Relaxed point defects in Be2GeSiN4 (I-4)

Each is one defect in a periodic cell, named by the atoms that it adds and removes. Nearby atoms may have rearranged, and its site needn't be the most stable one. Unless it was free, the lattice is the bulk crystal's, which may come from another functional.

Sb in place of one Ge atom (Be46Ge22N92SbSi23, charge +1), relaxed in r2SCAN:
184
Lattice="4.1149 -8.2298 -8.2666 10.2873 6.1724 4.1333 6.1724 -10.2873 4.1333" pbc="T T T"
N 5.116 -9.201 -7.191
Si 6.217 -8.238 -6.244
Be 8.238 -6.168 -6.202
Be 4.106 -6.138 -6.241
N 5.259 -7.116 -5.272
N 9.316 -11.285 -5.209
N 7.141 -9.287 -5.209
N 9.314 -7.172 -5.21
N 3.031 -5.18 -5.21
N 7.153 -5.168 -5.212
N 11.252 -5.18 -5.213
Be 10.291 -14.398 -4.138
Ge 8.238 -12.353 -4.137
Be 6.206 -10.325 -4.14
Be 10.288 -10.288 -4.133
Ge 8.239 -8.231 -4.13
Ge 12.34 -8.234 -4.133
Be 10.284 -6.175 -4.133
Be 6.208 -6.138 -4.125
Ge 4.115 -4.106 -4.136
Ge 8.236 -4.107 -4.133
Ge 12.338 -4.121 -4.146
N 11.29 -15.368 -3.067
N 9.292 -13.437 -3.055
N 13.403 -13.429 -3.059
N 7.178 -11.271 -3.056
N 11.282 -11.259 -3.056
N 9.289 -9.317 -3.056
N 13.4 -9.316 -3.055
N 7.164 -7.148 -3.056
N 11.28 -7.147 -3.056
N 15.396 -7.14 -3.052
N 5.173 -5.203 -3.057
N 9.286 -5.203 -3.058
N 13.396 -5.208 -3.067
N 3.056 -3.031 -3.056
N 7.171 -3.028 -3.058
N 11.262 -3.035 -3.077
N 13.396 -1.086 -3.059
N 5.229 -9.377 -2.996
Si 8.226 -14.402 -2.069
Si 12.348 -14.398 -2.068
Be 10.288 -12.345 -2.067
Be 14.396 -12.343 -2.068
Si 8.235 -10.293 -2.065
Si 12.341 -10.287 -2.065
Si 16.454 -10.285 -2.068
Be 10.286 -8.232 -2.065
Be 14.397 -8.231 -2.067
Si 8.23 -6.17 -2.064
Si 12.338 -6.178 -2.068
Si 16.462 -6.173 -2.067
Be 14.409 -4.153 -2.107
Be 6.181 -4.108 -2.062
Be 10.278 -4.121 -2.069
Si 4.12 -2.059 -2.067
Si 8.229 -2.054 -2.07
Si 12.297 -2.05 -2.112
Be 6.209 -8.222 -2.025
Si 4.123 -6.128 -2.022
N 11.374 -13.342 -1.077
N 15.485 -13.339 -1.085
N 9.202 -11.35 -1.075
N 13.314 -11.347 -1.077
N 17.429 -11.344 -1.08
N 7.265 -9.235 -1.066
N 11.37 -9.228 -1.075
N 15.486 -9.225 -1.078
N 5.086 -7.227 -1.075
N 9.194 -7.236 -1.077
N 13.312 -7.233 -1.077
N 17.43 -7.233 -1.078
N 3.136 -5.093 -1.058
N 7.26 -5.112 -1.075
N 11.361 -5.121 -1.078
N 15.483 -5.109 -1.076
N 13.254 -3.171 -1.138
N 5.088 -3.119 -1.075
N 9.201 -3.116 -1.079
N 3.146 -1 -1.078
N 7.26 -0.997 -1.078
N 11.373 -1 -1.076
Be 8.231 -12.347 0.002
Be 12.346 -12.343 0
Be 16.447 -12.341 -0.015
Ge 6.177 -10.292 0.013
Ge 10.288 -10.288 0.002
Ge 14.398 -10.286 -0.003
Ge 18.51 -10.277 -0.012
Be 8.233 -8.234 0.006
Be 12.341 -8.232 0
Be 16.456 -8.229 -0.002
Ge 6.182 -6.167 0.01
Ge 10.278 -6.181 0.003
Ge 14.399 -6.183 -0.003
Be 12.305 -4.15 0.01
Be 4.119 -4.105 0.012
Be 8.231 -4.112 0.002
Ge 2.064 -2.066 -0.009
Ge 6.175 -2.056 -0.001
Ge 10.276 -2.059 0.003
Sb 14.401 -2.058 0
Be 4.128 -0.003 -0.014
Be 8.227 0.001 -0.001
Be 12.308 0.036 -0.009
N 7.234 -11.378 1.082
N 11.348 -11.375 1.077
N 15.462 -11.371 1.072
N 9.227 -9.203 1.079
N 13.342 -9.2 1.075
N 17.455 -9.2 1.074
N 7.235 -7.261 1.078
N 11.346 -7.259 1.075
N 15.46 -7.258 1.076
N 5.115 -5.084 1.078
N 9.226 -5.086 1.077
N 13.344 -5.085 1.077
N 3.116 -3.14 1.081
N 7.233 -3.142 1.076
N 11.349 -3.143 1.077
N 5.111 -0.973 1.074
N 9.225 -0.971 1.076
N 13.288 -0.913 1.138
N 3.137 0.977 1.057
N 7.231 0.971 1.076
N 11.337 0.98 1.077
Be 8.233 -10.29 2.068
Be 12.347 -10.288 2.064
Be 16.451 -10.28 2.062
Si 6.173 -8.23 2.067
Si 10.29 -8.232 2.065
Si 14.398 -8.23 2.067
Be 4.116 -6.17 2.064
Be 8.231 -6.171 2.068
Be 12.336 -6.178 2.071
Be 16.464 -6.181 2.068
Si 14.394 -4.161 2.111
Si 6.175 -4.111 2.068
Si 10.282 -4.119 2.071
Be 4.122 -2.062 2.064
Be 8.227 -2.057 2.068
Be 12.308 -2.068 2.108
Si 6.172 -0.002 2.063
Si 10.28 0.002 2.068
Be 8.225 2.053 2.069
Be 12.339 2.063 2.067
N 7.143 -9.291 3.057
N 11.263 -9.29 3.051
N 15.371 -9.288 3.056
N 5.203 -7.167 3.054
N 9.319 -7.169 3.053
N 13.429 -7.169 3.058
N 17.546 -7.173 3.058
N 7.144 -5.173 3.055
N 11.257 -5.175 3.059
N 15.379 -5.196 3.077
N 9.315 -3.055 3.056
N 13.432 -3.06 3.057
N 7.141 -1.061 3.055
N 11.249 -1.056 3.066
N 9.311 1.058 3.057
N 11.255 3.052 3.059
Ge 8.234 -8.226 4.122
Ge 12.344 -8.232 4.133
Ge 16.448 -8.223 4.133
Be 10.285 -6.174 4.133
Be 14.397 -6.183 4.147
Ge 8.226 -4.112 4.134
Ge 12.334 -4.119 4.144
Be 10.278 -2.056 4.138
Be 14.402 -2.057 4.14
Ge 12.337 0.002 4.143
Be 10.282 2.052 4.13
N 11.284 -7.144 5.207
N 15.394 -7.145 5.218
N 13.402 -5.201 5.212
N 11.279 -3.026 5.21
N 15.4 -3.03 5.21
N 13.403 -1.084 5.209
Si 12.34 -6.175 6.199
Si 16.457 -6.174 6.203
Be 14.399 -4.115 6.2
N 15.485 -5.112 7.191
Be 16.458 -4.116 8.261

C in place of one N atom (Be24CGe12N47Si12, charge +1, atomic moments summing to 1.3 μB), loosely relaxed in r2SCAN:
96
Lattice="-6.1724 -6.1724 -4.1333 6.1724 -6.1724 -4.1333 4.1149 -4.1149 8.2666" pbc="T T T"
Be -0.002 -10.28 -6.195
N 1.081 -11.28 -5.204
N -1.09 -9.286 -5.205
N 3.026 -9.287 -5.202
Be 2.048 -10.281 -4.138
Ge -4.125 -8.219 -4.128
Ge -0.008 -8.206 -4.147
Ge 4.108 -8.227 -4.126
Be -2.064 -6.164 -4.125
Be 2.057 -6.168 -4.126
Be 6.169 -6.169 -4.122
N 1.049 -9.303 -3.072
N 5.17 -9.312 -3.053
N -1.065 -7.136 -3.055
N 3.049 -7.141 -3.052
N 1.055 -5.192 -3.054
N 3.05 -11.26 -3.048
N -5.181 -7.137 -3.05
N -3.057 -5.197 -3.049
N 5.171 -5.196 -3.05
Be 2.179 -12.449 -2.156
Si -0.093 -10.238 -2.154
Si 4.123 -10.285 -2.06
Be -2.078 -8.211 -2.077
Be 2.045 -8.226 -2.063
Be 6.168 -8.224 -2.062
Si -4.121 -6.165 -2.063
Si -0.003 -6.169 -2.063
Si 4.106 -6.169 -2.064
Be -2.067 -4.111 -2.058
Be 2.038 -4.124 -2.049
N 3.157 -13.347 -1.072
C 0.949 -11.3 -1.083
N 5.085 -11.34 -1.065
N -0.992 -9.215 -1.074
N 3.139 -9.226 -1.076
N -3.148 -7.225 -1.069
N 0.966 -7.231 -1.074
N 5.078 -7.231 -1.074
N -0.972 -5.105 -1.073
N 3.125 -5.108 -1.084
N 0.966 -3.109 -1.073
Ge 2.063 -14.404 0.007
Be 4.133 -12.342 0.015
Ge 6.173 -10.279 0.009
Be -4.104 -8.234 -0.01
Be 0.003 -8.227 -0.002
Be 4.115 -8.216 0.014
Ge -2.045 -6.173 -0.007
Ge 2.048 -6.167 0.003
Ge 6.156 -6.161 -0.011
Be -0.005 -4.111 0.007
Be 4.084 -4.107 -0.021
Ge 2.116 -10.275 0.068
N 5.057 -5.085 1.034
N 1.005 -13.308 1.085
N 5.114 -13.313 1.085
N 3.151 -11.376 1.115
N 7.231 -11.365 1.082
N -3.118 -9.194 1.081
N 0.992 -9.199 1.086
N 5.114 -9.186 1.085
N -0.995 -7.256 1.079
N 3.111 -7.254 1.079
N 7.223 -7.233 1.092
N 0.99 -5.081 1.08
N 3.106 -3.133 1.076
Si 2.063 -12.335 2.087
Si 6.175 -12.34 2.072
Be 0.003 -10.281 2.083
Be 4.131 -10.275 2.086
Be 8.225 -10.283 2.074
Si -2.039 -8.24 2.069
Si 2.055 -8.218 2.076
Si 6.171 -8.224 2.081
Be 0 -6.165 2.074
Be 4.092 -6.16 2.061
Si 2.049 -4.107 2.066
N 1.083 -11.278 3.063
N 5.211 -11.272 3.063
N -1.081 -9.291 3.067
N 3.029 -9.281 3.061
N 7.143 -9.278 3.065
N 1.08 -7.165 3.062
N 5.199 -7.15 3.067
N 3.02 -5.169 3.058
N 1.083 -3.045 3.065
Ge 0.001 -8.225 4.144
Ge 4.096 -8.226 4.15
Be 2.049 -6.163 4.138
Ge 4.099 -4.113 4.134
Be 6.087 -6.263 4.261
N 3.045 -7.133 5.216
N 5.167 -5.193 5.22
Si 4.096 -6.169 6.219
N 3.135 -5.103 7.2

C in place of one N atom (Be24CGe12N47Si12, charge +3), loosely relaxed in r2SCAN:
96
Lattice="-6.1724 -6.1724 -4.1333 6.1724 -6.1724 -4.1333 4.1149 -4.1149 8.2666" pbc="T T T"
Be -0.011 -10.284 -6.227
N 1.076 -11.297 -5.245
N -1.097 -9.287 -5.237
N 3.034 -9.293 -5.246
Be 2.078 -10.295 -4.227
Ge -0.009 -8.168 -4.235
Ge 4.087 -8.248 -4.127
Be 6.155 -6.172 -4.123
N 1.08 -9.266 -3.21
N 3.034 -11.292 -3.084
N -3.031 -9.303 -3.072
N 5.143 -9.345 -3.059
N -5.186 -7.155 -3.068
N -1.051 -7.161 -3.063
N 3.025 -7.156 -3.069
N -3.052 -5.201 -3.073
N 1.067 -5.213 -3.053
N 5.159 -5.198 -3.063
Si -0.013 -10.303 -2.486
Be 2.245 -12.541 -2.294
Be -2.257 -8.025 -2.309
Si 4.092 -10.316 -2.069
Be 6.152 -8.262 -2.1
Be 2.037 -8.232 -2.09
Si -4.13 -6.162 -2.104
Si 0.006 -6.185 -2.061
Si 4.089 -6.186 -2.097
Be -2.061 -4.118 -2.078
Be 2.032 -4.158 -2.043
N 3.132 -13.333 -1.101
N 5.077 -11.344 -1.072
N 3.075 -9.264 -1.09
N 0.954 -7.274 -1.064
N 5.054 -7.28 -1.127
N -3.131 -7.239 -1.115
N -0.962 -5.118 -1.088
N 3.115 -5.128 -1.105
N 0.961 -3.157 -1.049
C 0.511 -10.72 -0.865
N -0.48 -9.759 -0.876
Ge 6.169 -6.243 -0.105
Be 4.076 -4.12 -0.088
Be 4.122 -12.333 -0.005
Ge 6.172 -10.276 -0.008
Be 4.111 -8.22 0.009
Ge -2.027 -6.182 -0.039
Ge 2.061 -6.179 0.005
Be -0.007 -4.137 0.022
Ge 2.03 -2.059 -0.023
Ge 2.095 -10.2 0.173
Be 0.122 -8.178 0.166
N 5.057 -5.145 0.92
N 0.999 -13.31 1.073
N 5.103 -13.303 1.07
N 3.126 -11.376 1.092
N 7.245 -11.349 1.069
N -3.087 -9.184 1.054
N 5.117 -9.169 1.065
N -0.99 -7.268 1.065
N 3.136 -7.245 1.087
N 7.236 -7.247 1.051
N 1.015 -5.09 1.087
N 1.027 -9.13 1.221
Si 6.181 -12.334 2.042
Be 4.132 -6.167 2.042
Si 2.047 -12.341 2.07
Be 0.009 -10.265 2.148
Be 8.208 -10.3 2.088
Be 4.154 -10.245 2.07
Si -2.027 -8.234 2.078
Si 2.1 -8.162 2.145
Si 6.186 -8.218 2.065
Be 0.02 -6.143 2.091
Si 2.071 -4.102 2.06
N 5.217 -11.243 3.014
N 7.149 -9.277 3.047
N 3.089 -5.147 3.039
N 1.091 -3.055 3.042
N 1.093 -11.283 3.069
N -1.087 -9.278 3.082
N 3.069 -9.265 3.077
N 1.101 -7.117 3.098
N 5.244 -7.116 3.076
Be 2.055 -10.254 4.119
Be 6.175 -10.285 4.121
Ge 0.004 -8.204 4.143
Ge 8.228 -8.232 4.126
Be 2.072 -2.084 4.082
Ge 4.128 -8.222 4.166
Be 2.056 -6.161 4.169
Ge 4.085 -4.216 4.252
Be 6.03 -6.317 4.362
N 3.057 -7.14 5.222
N 5.162 -5.239 5.326
Si 4.075 -6.211 6.279
N 3.118 -5.114 7.216

C in place of one N atom (Be24CGe12N47Si12, atomic moments summing to 0.6 μB), loosely relaxed in r2SCAN:
96
Lattice="-6.1724 -6.1724 -4.1333 6.1724 -6.1724 -4.1333 4.1149 -4.1149 8.2666" pbc="T T T"
Be 0.002 -10.283 -6.195
N 1.085 -11.281 -5.205
N -1.086 -9.285 -5.21
N 3.033 -9.284 -5.209
Ge 0.001 -12.339 -4.125
Be 2.053 -10.281 -4.133
Ge -4.116 -8.223 -4.134
Ge -0.002 -8.212 -4.145
Ge 4.117 -8.228 -4.131
Be -6.167 -6.17 -4.129
N 3.05 -11.256 -3.054
N -1.091 -11.247 -3.084
N 1.059 -9.293 -3.075
N 5.174 -9.315 -3.055
N -5.175 -7.139 -3.054
N -1.062 -7.133 -3.061
N 3.06 -7.138 -3.059
N -3.056 -5.195 -3.054
N 1.06 -5.196 -3.056
N 5.18 -5.201 -3.052
Be 2.078 -12.424 -2.079
Si 4.109 -10.283 -2.06
Si -0.041 -10.245 -2.105
Be -2.07 -8.216 -2.069
Be 2.058 -8.226 -2.067
Be 6.172 -8.226 -2.064
Si -4.117 -6.166 -2.063
Si -0.001 -6.17 -2.066
Si 4.118 -6.171 -2.064
Be -2.059 -4.111 -2.063
Be 2.053 -4.124 -2.056
N 3.166 -13.365 -1.072
C 1.032 -11.325 -1.134
N 5.083 -11.343 -1.073
N -0.997 -9.198 -1.083
N 3.151 -9.21 -1.072
N -3.147 -7.226 -1.076
N 0.971 -7.23 -1.078
N 5.09 -7.227 -1.073
N -0.973 -5.11 -1.075
N 3.136 -5.112 -1.082
N 0.972 -3.112 -1.078
Ge 2.069 -14.405 0.002
Be 4.115 -12.339 0.006
Ge -2.056 -10.282 -0.009
Ge 2.067 -10.267 0.031
Ge 6.17 -10.283 0
Be 0 -8.224 0
Be 4.118 -8.223 0.003
Ge -2.059 -6.17 0.002
Ge 2.056 -6.172 0
Be -0.003 -4.113 0.002
Be 4.104 -4.11 -0.013
N 1.008 -13.321 1.085
N 5.114 -13.312 1.081
N 3.138 -11.362 1.102
N 7.234 -11.366 1.077
N -3.109 -9.205 1.077
N 0.996 -9.177 1.097
N 5.113 -9.197 1.08
N -0.997 -7.255 1.077
N 3.119 -7.251 1.079
N 7.234 -7.286 1.055
N 0.996 -5.085 1.074
N 3.112 -3.138 1.072
Si 2.068 -12.334 2.07
Si 6.176 -12.339 2.068
Be 0.013 -10.277 2.072
Be 4.12 -10.281 2.069
Be 8.234 -10.284 2.065
Si -2.043 -8.24 2.067
Si 2.057 -8.214 2.074
Si 6.179 -8.233 2.064
Be -0.003 -6.167 2.069
Be 4.111 -6.159 2.058
Si 2.056 -4.113 2.062
N 1.088 -11.28 3.057
N 5.21 -11.273 3.057
N -1.074 -9.296 3.06
N 3.028 -9.281 3.06
N 7.149 -9.286 3.06
N 1.085 -7.157 3.066
N 5.207 -7.167 3.059
N 3.03 -5.171 3.054
N 1.086 -3.058 3.053
Be 2.055 -10.28 4.136
Be 6.178 -10.284 4.134
Ge 0.001 -8.223 4.137
Ge 4.109 -8.23 4.137
Be 2.056 -6.163 4.134
Be 2.057 -2.065 4.123
Be 6.13 -6.264 4.208
N 3.057 -7.136 5.21
N 5.186 -5.201 5.199
Si 4.114 -6.169 6.202
N 3.148 -5.108 7.191

C in place of one N atom (Be24CGe12N47Si12, charge +2, atomic moments summing to 0.7 μB), loosely relaxed in r2SCAN:
96
Lattice="-6.1724 -6.1724 -4.1333 6.1724 -6.1724 -4.1333 4.1149 -4.1149 8.2666" pbc="T T T"
Be -0.011 -10.28 -6.227
N 1.078 -11.293 -5.24
N -1.096 -9.283 -5.238
N 3.031 -9.295 -5.237
Be 2.072 -10.293 -4.209
Ge -0.007 -8.186 -4.215
Ge 4.089 -8.243 -4.127
Be 6.154 -6.171 -4.13
N 1.078 -9.281 -3.178
N 3.039 -11.289 -3.078
N -3.037 -9.3 -3.067
N 5.149 -9.341 -3.062
N -5.186 -7.153 -3.069
N -1.051 -7.161 -3.057
N 3.032 -7.151 -3.065
N -3.055 -5.2 -3.071
N 1.066 -5.212 -3.053
N 5.16 -5.194 -3.067
Si -0.016 -10.297 -2.398
Be 2.236 -12.532 -2.282
Be -2.255 -8.028 -2.3
Si 4.097 -10.306 -2.064
Be 6.155 -8.255 -2.095
Be 2.047 -8.231 -2.081
Si -4.132 -6.159 -2.103
Si 0.013 -6.184 -2.058
Si 4.095 -6.178 -2.091
Be -2.06 -4.117 -2.079
Be 2.042 -4.141 -2.057
N 3.133 -13.338 -1.105
N 5.08 -11.348 -1.078
N 3.107 -9.245 -1.084
N 0.967 -7.262 -1.067
N 5.064 -7.265 -1.119
N -3.136 -7.235 -1.112
N -0.964 -5.118 -1.087
N 3.121 -5.12 -1.101
N 0.96 -3.153 -1.052
C 0.516 -10.832 -0.814
N -0.504 -9.697 -0.83
Ge 6.165 -6.22 -0.084
Be 4.083 -4.115 -0.078
Be 4.117 -12.332 -0.006
Ge 6.171 -10.281 -0.008
Be 4.11 -8.227 -0.003
Ge -2.024 -6.186 -0.033
Ge 2.062 -6.178 0.003
Be -0.003 -4.133 0.018
Ge 2.031 -2.057 -0.026
Ge 2.076 -10.204 0.13
Be 0.105 -8.242 0.105
N 5.06 -5.12 0.943
N -3.089 -9.198 1.047
N 0.993 -13.307 1.069
N 5.104 -13.304 1.069
N 3.125 -11.368 1.082
N 7.24 -11.355 1.071
N 5.118 -9.177 1.064
N -0.986 -7.277 1.058
N 3.136 -7.246 1.084
N 7.232 -7.246 1.056
N 1.013 -5.089 1.084
N 1.036 -9.135 1.212
Si 6.179 -12.336 2.047
Be 4.125 -6.168 2.049
Si 2.049 -12.334 2.058
Be 0.008 -10.269 2.13
Be 4.14 -10.256 2.063
Be 8.219 -10.295 2.073
Si -2.031 -8.243 2.062
Si 2.099 -8.173 2.135
Si 6.176 -8.22 2.068
Be 0.018 -6.158 2.079
Si 2.07 -4.11 2.065
N 5.213 -11.253 3.024
N 7.147 -9.28 3.045
N 3.068 -5.161 3.046
N 1.088 -3.056 3.043
N 1.092 -11.284 3.066
N -1.09 -9.28 3.077
N 3.065 -9.271 3.08
N 1.099 -7.125 3.093
N 5.224 -7.136 3.069
Be 2.055 -10.256 4.115
Be 6.175 -10.285 4.123
Ge 0.004 -8.207 4.136
Ge 8.222 -8.228 4.124
Be 2.072 -2.088 4.09
Ge 4.131 -8.221 4.161
Be 2.058 -6.159 4.156
Ge 4.12 -4.205 4.209
Be 6.067 -6.239 4.295
N 3.053 -7.145 5.221
N 5.148 -5.24 5.326
Si 4.075 -6.207 6.266
N 3.118 -5.116 7.214

C in place of one N atom (Be46CGe23N91Si23, charge -1), loosely relaxed in r2SCAN:
184
Lattice="4.1149 -8.2298 -8.2666 10.2873 6.1724 4.1333 6.1724 -10.2873 4.1333" pbc="T T T"
Be 4.115 -8.23 -8.264
N 5.112 -9.203 -7.188
Si 6.171 -8.231 -6.195
Be 4.114 -6.171 -6.197
Be 8.232 -6.174 -6.199
N 9.323 -11.278 -5.208
N 7.147 -9.291 -5.211
N 5.199 -7.172 -5.21
N 9.326 -7.172 -5.218
N 3.024 -5.168 -5.217
N 7.147 -5.174 -5.214
N 11.26 -5.175 -5.21
Be 10.29 -14.401 -4.134
Ge 8.233 -12.34 -4.139
Be 6.169 -10.291 -4.14
Be 10.291 -10.285 -4.134
Ge 8.237 -8.229 -4.135
Ge 12.349 -8.228 -4.135
Be 6.167 -6.169 -4.127
Be 10.287 -6.173 -4.134
Ge 4.114 -4.111 -4.136
Ge 8.23 -4.118 -4.131
Ge 12.344 -4.117 -4.13
N 11.288 -15.373 -3.055
N 9.29 -13.428 -3.061
N 13.407 -13.429 -3.057
N 7.172 -11.259 -3.061
N 11.289 -11.255 -3.059
N 5.169 -9.343 -3.082
N 9.296 -9.319 -3.059
N 13.405 -9.313 -3.056
N 7.189 -7.142 -3.076
N 11.286 -7.145 -3.058
N 5.17 -5.183 -3.077
N 9.294 -5.201 -3.059
N 13.402 -5.204 -3.053
N 3.052 -3.021 -3.059
N 7.173 -3.026 -3.059
N 11.284 -3.029 -3.057
N 13.403 -1.084 -3.058
Si 8.23 -14.397 -2.07
Si 12.347 -14.401 -2.066
Be 10.292 -12.345 -2.071
Be 14.403 -12.345 -2.064
Si 8.237 -10.294 -2.068
Si 12.345 -10.286 -2.067
Si 16.452 -10.284 -2.061
Be 6.175 -8.231 -2.068
Be 10.285 -8.23 -2.066
Be 14.405 -8.227 -2.067
Si 4.124 -6.184 -2.056
Si 8.22 -6.169 -2.061
Si 12.342 -6.174 -2.064
Si 16.458 -6.176 -2.069
Be 6.174 -4.128 -2.065
Be 10.285 -4.115 -2.068
Be 14.4 -4.113 -2.063
Si 4.116 -2.061 -2.065
Si 8.232 -2.059 -2.067
Si 12.345 -2.055 -2.068
N 11.375 -13.337 -1.085
N 15.489 -13.343 -1.074
N 9.212 -11.355 -1.081
N 13.315 -11.345 -1.076
N 17.427 -11.346 -1.072
N 7.285 -9.247 -1.076
N 11.374 -9.228 -1.075
N 15.479 -9.226 -1.067
C 5.087 -7.285 -1.076
N 9.202 -7.234 -1.077
N 13.314 -7.233 -1.075
N 17.43 -7.229 -1.074
N 3.126 -5.084 -1.087
N 7.276 -5.098 -1.071
N 11.37 -5.114 -1.077
N 15.486 -5.117 -1.082
N 5.088 -3.116 -1.077
N 9.206 -3.112 -1.076
N 13.311 -3.114 -1.079
N 3.145 -1 -1.074
N 7.261 -0.999 -1.076
N 11.368 -0.993 -1.085
Be 8.23 -12.341 -0.001
Be 12.345 -12.347 -0.002
Be 16.459 -12.343 0.001
Ge 6.169 -10.267 -0.002
Ge 10.286 -10.29 0.001
Ge 14.398 -10.287 0.003
Ge 18.519 -10.284 -0.005
Be 8.223 -8.227 0.006
Be 12.342 -8.229 0.002
Be 16.458 -8.226 0
Ge 6.146 -6.204 -0.026
Ge 10.279 -6.173 -0.001
Ge 14.4 -6.167 0
Be 4.119 -4.124 0.003
Be 8.23 -4.119 -0.003
Be 12.344 -4.114 -0.002
Ge 2.058 -2.059 0.003
Ge 6.175 -2.064 -0.001
Ge 10.291 -2.055 -0.001
Ge 14.397 -2.051 0.015
Be 4.116 -0.003 0.003
Be 8.234 0 -0.002
Be 12.342 0.003 -0.008
N 7.23 -11.371 1.074
N 11.349 -11.375 1.077
N 15.461 -11.371 1.076
N 9.232 -9.206 1.081
N 13.339 -9.2 1.081
N 17.457 -9.197 1.074
N 7.251 -7.254 1.097
N 11.343 -7.26 1.076
N 15.458 -7.254 1.077
N 5.121 -5.072 1.092
N 9.229 -5.086 1.08
N 13.335 -5.09 1.076
N 3.116 -3.142 1.081
N 7.24 -3.14 1.078
N 11.344 -3.145 1.075
N 5.118 -0.974 1.076
N 9.232 -0.969 1.076
N 13.315 -0.959 1.053
N 3.119 0.969 1.08
N 7.237 0.972 1.073
N 11.343 0.979 1.071
Be 8.228 -10.289 2.069
Be 12.344 -10.29 2.07
Be 16.46 -10.284 2.062
Si 6.18 -8.226 2.061
Si 10.287 -8.232 2.069
Si 14.4 -8.226 2.067
Be 4.123 -6.167 2.059
Be 8.229 -6.178 2.068
Be 12.34 -6.172 2.066
Be 16.458 -6.164 2.067
Si 6.175 -4.119 2.064
Si 10.288 -4.117 2.066
Si 14.398 -4.108 2.066
Be 4.117 -2.057 2.068
Be 8.235 -2.057 2.065
Be 12.351 -2.053 2.064
Si 6.178 -0.002 2.064
Si 10.294 0.003 2.067
Be 8.232 2.059 2.065
Be 12.342 2.064 2.068
N 7.147 -9.293 3.065
N 11.261 -9.291 3.06
N 15.373 -9.286 3.053
N 5.205 -7.168 3.059
N 9.322 -7.174 3.065
N 13.429 -7.167 3.057
N 17.544 -7.165 3.053
N 7.151 -5.172 3.062
N 11.25 -5.181 3.059
N 15.372 -5.168 3.058
N 9.321 -3.052 3.057
N 13.406 -3.074 3.057
N 7.15 -1.059 3.055
N 11.26 -1.055 3.058
N 9.318 1.063 3.056
N 11.253 3.063 3.057
Ge 8.231 -8.233 4.136
Ge 12.346 -8.229 4.134
Ge 16.459 -8.224 4.131
Be 10.286 -6.175 4.136
Be 14.403 -6.165 4.133
Ge 8.233 -4.113 4.132
Ge 12.338 -4.12 4.135
Be 10.292 -2.053 4.133
Be 14.401 -2.062 4.143
Ge 12.367 0.002 4.126
Be 10.291 2.057 4.135
N 11.287 -7.145 5.212
N 15.398 -7.14 5.209
N 13.402 -5.202 5.215
N 15.398 -3.05 5.242
N 11.28 -3.03 5.214
N 13.388 -1.085 5.234
N 11.287 1.084 5.207
Si 12.345 -6.171 6.202
Si 16.459 -6.165 6.198
Be 14.403 -4.117 6.209
N 15.485 -5.117 7.198

V in place of one Si atom (Be24Ge12N48Si11V, charge +1), loosely relaxed in r2SCAN:
96
Lattice="-6.1724 -6.1724 -4.1333 6.1724 -6.1724 -4.1333 4.1149 -4.1149 8.2666" pbc="T T T"
Be 0.003 -10.286 -6.208
N 1.091 -11.285 -5.215
N -1.087 -9.29 -5.213
N 3.036 -9.291 -5.216
Be 2.094 -10.31 -4.172
Ge -0.016 -8.196 -4.166
Ge 4.118 -8.232 -4.134
N 3.057 -11.263 -3.062
N 1.096 -9.278 -3.099
N 5.176 -9.32 -3.06
N -5.175 -7.145 -3.059
N -1.061 -7.146 -3.055
N 3.061 -7.141 -3.058
N -3.053 -5.203 -3.061
N 1.062 -5.206 -3.057
N 5.18 -5.2 -3.057
Be 2.095 -12.377 -2.09
V 0.001 -10.286 -2.071
Si 4.122 -10.291 -2.071
Be -2.091 -8.202 -2.092
Be 6.176 -8.239 -2.077
Si -4.112 -6.174 -2.078
Si 0.005 -6.172 -2.066
Si 4.12 -6.169 -2.072
Be -2.053 -4.12 -2.072
Be 2.052 -4.12 -2.067
Be 2.093 -8.194 -2.045
N 3.15 -13.346 -1.076
N 5.087 -11.347 -1.076
N 3.147 -9.226 -1.081
N -3.145 -7.231 -1.078
N 0.977 -7.234 -1.072
N 5.085 -7.24 -1.084
N -0.968 -5.117 -1.078
N 3.142 -5.114 -1.081
N 0.972 -3.122 -1.078
N 1.01 -11.379 -1.039
N -1.008 -9.197 -1.038
Ge 2.062 -14.405 0
Be 4.123 -12.347 -0.002
Ge 2.091 -10.268 0.027
Ge 6.176 -10.288 -0.001
Be 0.025 -8.198 0.037
Be 4.122 -8.229 0.002
Ge -2.05 -6.176 -0.005
Ge 2.062 -6.168 0.005
Ge 6.196 -6.205 -0.031
Be 0.001 -4.118 -0.001
Be 4.084 -4.093 -0.037
Ge 2.051 -2.055 -0.007
Be 0.001 -0.002 -0.002
N 5.082 -5.126 1.036
N 0.998 -13.322 1.079
N 5.114 -13.317 1.077
N 3.126 -11.377 1.082
N 7.235 -11.373 1.075
N -3.122 -9.198 1.083
N 0.999 -9.2 1.078
N 5.116 -9.198 1.074
N -0.994 -7.257 1.081
N 3.117 -7.264 1.077
N 7.237 -7.26 1.079
N 0.999 -5.086 1.077
N 3.118 -3.142 1.07
Si 2.053 -12.344 2.063
Si 6.178 -12.347 2.06
Be -0.001 -10.289 2.072
Be 4.123 -10.277 2.065
Be 8.224 -10.291 2.074
Si -2.051 -8.234 2.07
Si 2.058 -8.229 2.076
Si 6.173 -8.234 2.07
Be 0.004 -6.168 2.072
Be 4.087 -6.209 2.092
Si 2.056 -4.114 2.063
N 5.21 -11.277 3.048
N 1.086 -11.286 3.054
N -1.082 -9.293 3.056
N 3.031 -9.293 3.056
N 7.146 -9.289 3.059
N 1.086 -7.171 3.058
N 5.199 -7.172 3.061
N 3.03 -5.179 3.053
N 1.09 -3.056 3.055
Be 2.052 -10.283 4.128
Be 6.178 -10.284 4.133
Ge 0 -8.231 4.134
Ge 4.112 -8.238 4.139
Be 2.052 -6.179 4.137
Be 2.061 -2.064 4.128
Be 6.15 -6.206 4.168
Ge 4.084 -4.137 4.163
N 3.055 -7.146 5.209
N 5.175 -5.208 5.213
Si 4.11 -6.181 6.206
N 3.143 -5.114 7.19
